Relaxed crystal structures

Pb2TiO4 (Fmm2), relaxed in r2SCAN+rVV10:
{"group": "Fmm2", "cell": {"a": 12.927, "b": 5.524, "c": 5.616}, "sites": [["Ti", "4a", 0, 0, 0.045], ["Pb", "8d", 0.1485, 0, 0.5765], ["O", "8c", 0, 0.2554, 0.257], ["O", "8d", 0.1517, 0, -0.0038]]}

Pb2TiO4 (Imm2), relaxed in r2SCAN+rVV10:
{"group": "Imm2", "cell": {"a": 3.836, "b": 40.208, "c": 4.203}, "sites": [["Ti", "2a", 0, 0, 0.07], ["Ti", "4d", 0, 0.098, 0.0728], ["Pb", "4d", 0, 0.4521, 0.1109], ["Pb", "4d", 0, 0.3562, 0.1458], ["Pb", "4d", 0, 0.2209, 0.3481], ["O", "2a", 0, 0, 0.491], ["O", "2b", 0, 0.5, 0.4814], ["O", "4d", 0, 0.0483, -0.014], ["O", "4d", 0, 0.0983, 0.4961], ["O", "4d", 0, 0.403, 0.4782], ["O", "4d", 0, 0.1441, -0.0182], ["O", "4d", 0, 0.2475, 0.8552]]}

Pb2TiO4 (Imm2), relaxed in vdW-DF-cx:
{"group": "Imm2", "cell": {"a": 3.859, "b": 40.225, "c": 4.16}, "sites": [["Ti", "2a", 0, 0, 0.063], ["Ti", "4d", 0, 0.0982, 0.0652], ["Pb", "4d", 0, 0.4522, 0.0992], ["Pb", "4d", 0, 0.3566, 0.1309], ["Pb", "4d", 0, 0.2204, 0.3665], ["O", "2a", 0, 0, 0.4925], ["O", "2b", 0, 0.5, 0.4828], ["O", "4d", 0, 0.0484, -0.0146], ["O", "4d", 0, 0.0981, 0.4969], ["O", "4d", 0, 0.403, 0.4803], ["O", "4d", 0, 0.1445, -0.0203], ["O", "4d", 0, 0.2479, 0.8721]]}

Pb3Ti2O7 (Imm2), relaxed in r2SCAN+rVV10:
{"group": "Imm2", "cell": {"a": 3.85, "b": 20.713, "c": 4.16}, "sites": [["Ti", "4d", 0, 0.0955, 0.072], ["Pb", "2b", 0, 0.5, 0.1138], ["Pb", "4d", 0, 0.3147, 0.1202], ["O", "2a", 0, 0, -0.011], ["O", "4d", 0, 0.0958, 0.5007], ["O", "4d", 0, 0.4059, 0.4902], ["O", "4d", 0, 0.1876, -0.0147]]}

Pb3Ti2O7 (Imm2), relaxed in r2SCAN+rVV10:
{"group": "Imm2", "cell": {"a": 3.856, "b": 63.416, "c": 4.2}, "sites": [["Ti", "4d", 0, 0.0307, 0.07], ["Ti", "4d", 0, 0.0921, 0.07], ["Ti", "4d", 0, 0.154, 0.0727], ["Pb", "2b", 0, 0.5, 0.1076], ["Pb", "4d", 0, 0.4388, 0.1079], ["Pb", "4d", 0, 0.3779, 0.1111], ["Pb", "4d", 0, 0.3172, 0.1459], ["Pb", "4d", 0, 0.2316, 0.3501], ["O", "2a", 0, 0, -0.0133], ["O", "4d", 0, 0.0307, 0.4907], ["O", "4d", 0, 0.4694, 0.4844], ["O", "4d", 0, 0.0613, -0.0134], ["O", "4d", 0, 0.092, 0.4911], ["O", "4d", 0, 0.4081, 0.4838], ["O", "4d", 0, 0.1225, -0.0142], ["O", "4d", 0, 0.1541, 0.4964], ["O", "4d", 0, 0.3467, 0.4801], ["O", "4d", 0, 0.1832, -0.0187], ["O", "4d", 0, 0.2485, 0.8574]]}

Pb3Ti2O7 (Pmmn), relaxed in r2SCAN+rVV10:
{"group": "Pmmn", "origin": 1, "cell": {"a": 3.856, "b": 63.389, "c": 4.201}, "sites": [["Ti", "4e", 0, 0.0307, -0.0309], ["Ti", "4e", 0, 0.0921, -0.031], ["Ti", "4e", 0, 0.1541, -0.0285], ["Pb", "2b", 0, 0.5, 0.4932], ["Pb", "4e", 0, 0.4388, 0.493], ["Pb", "4e", 0, 0.3778, 0.4899], ["Pb", "4e", 0, 0.3171, 0.4553], ["Pb", "4e", 0, 0.2316, 0.2455], ["O", "2a", 0, 0, -0.1143], ["O", "4e", 0, 0.0307, 0.3897], ["O", "4e", 0, 0.4693, 0.1166], ["O", "4e", 0, 0.0613, -0.1145], ["O", "4e", 0, 0.092, 0.3899], ["O", "4e", 0, 0.408, 0.1173], ["O", "4e", 0, 0.1226, -0.1154], ["O", "4e", 0, 0.1541, 0.3951], ["O", "4e", 0, 0.3466, 0.1211], ["O", "4e", 0, 0.1832, -0.1201], ["O", "4e", 0, 0.2485, 0.7526]]}
